Relaxed structures: In(101) on C-ended WC(0001) (tungsten carbide structure)

The metal film is strained to fit the substrate, and the learned potential PET-MAD placed it. DFT then relaxed the substrate's upper half and the film's two nearest planes, with the rest of the film rigid.

The strained film alone (28 In atoms), relaxed in r2SCAN+rVV10:
28
Lattice="8.7201 0 0 -4.3601 7.5518 0 0 0 27.8128" pbc="T T F"
In 7.682 1.536 14.348
In 2.753 5.869 14.345
In -2.888 6.966 14.334
In 4.572 0.5 14.373
In 2.065 2.626 14.376
In 5.215 3.719 14.351
In -0.413 4.826 14.382
In 2.714 0.808 17.011
In 5.846 1.871 17.018
In 0.233 2.982 17.028
In 3.347 4.027 17.002
In -2.246 5.104 17.02
In 0.869 6.215 17.011
In 3.986 7.281 17.026
In 6.564 0.142 19.625
In 0.958 1.221 19.625
In 4.072 2.3 19.625
In -1.534 3.379 19.625
In 1.581 4.457 19.625
In 4.695 5.536 19.625
In -0.911 6.615 19.625
In 4.635 0.676 22.324
In -0.971 1.755 22.324
In 2.143 2.834 22.324
In 5.257 3.913 22.324
In -0.348 4.992 22.324
In 2.766 6.07 22.324
In -2.84 7.149 22.324

The substrate's slab alone (27 C and 27 W atoms), relaxed in r2SCAN+rVV10:
54
Lattice="8.7201 0 0 -4.3601 7.5518 0 0 0 27.8128" pbc="T T F"
W 0 -0.001 5.5
W 2.906 -0.001 5.5
W 5.813 -0.001 5.5
W -1.454 2.517 5.5
W 1.453 2.517 5.5
W 4.36 2.517 5.5
W -2.907 5.034 5.5
W 0 5.034 5.5
W 2.906 5.034 5.5
C 0 1.678 6.859
C 2.906 1.678 6.859
C 5.813 1.678 6.859
C -1.454 4.195 6.859
C 1.453 4.195 6.859
C 4.36 4.195 6.859
C -2.907 6.712 6.859
C 0 6.712 6.859
C 2.907 6.712 6.859
W 0 0 8.296
W 2.907 0 8.296
W 5.813 0 8.296
W -1.453 2.517 8.296
W 1.453 2.517 8.296
W 4.36 2.517 8.296
W -2.907 5.035 8.296
W 0 5.035 8.296
W 2.907 5.035 8.296
C 0 1.678 9.666
C 2.907 1.678 9.666
C 5.814 1.678 9.666
C -1.453 4.195 9.666
C 1.454 4.195 9.666
C 4.361 4.195 9.666
C -2.906 6.712 9.666
C 0.001 6.712 9.666
C 2.907 6.712 9.666
W 2.906 0 11.188
W 5.812 0 11.188
W 8.719 0 11.188
W -1.454 2.518 11.188
W 1.452 2.518 11.188
W 4.359 2.518 11.188
W -2.908 5.035 11.188
W -0.001 5.035 11.188
W 2.906 5.035 11.188
C -0.005 1.68 12.274
C 2.902 1.68 12.274
C 5.809 1.68 12.274
C -1.458 4.198 12.274
C 1.449 4.198 12.274
C 4.355 4.198 12.274
C -2.911 6.715 12.274
C -0.005 6.715 12.274
C 2.902 6.715 12.274

The strained film alone (28 In atoms), relaxed in r2SCAN+rVV10:
28
Lattice="8.7201 0 0 -4.3601 7.5518 0 0 0 27.8128" pbc="T T F"
In 4.906 0.535 14.697
In -0.7 1.614 14.697
In 2.415 2.693 14.697
In 5.529 3.772 14.697
In -0.077 4.85 14.697
In 3.038 5.929 14.697
In -2.568 7.008 14.697
In 2.941 0.936 17.361
In 6.055 2.015 17.361
In 0.449 3.094 17.361
In 3.564 4.173 17.361
In -2.042 5.251 17.361
In 1.072 6.33 17.361
In 4.186 7.409 17.361
In 6.688 0.404 19.961
In 1.082 1.483 19.961
In 4.196 2.561 19.961
In -1.409 3.64 19.961
In 1.705 4.719 19.961
In 4.819 5.798 19.961
In -0.786 6.877 19.961
In 4.759 0.938 22.66
In -0.847 2.017 22.66
In 2.267 3.096 22.66
In 5.382 4.175 22.66
In -0.224 5.253 22.66
In 2.89 6.332 22.66
In -2.715 7.411 22.66
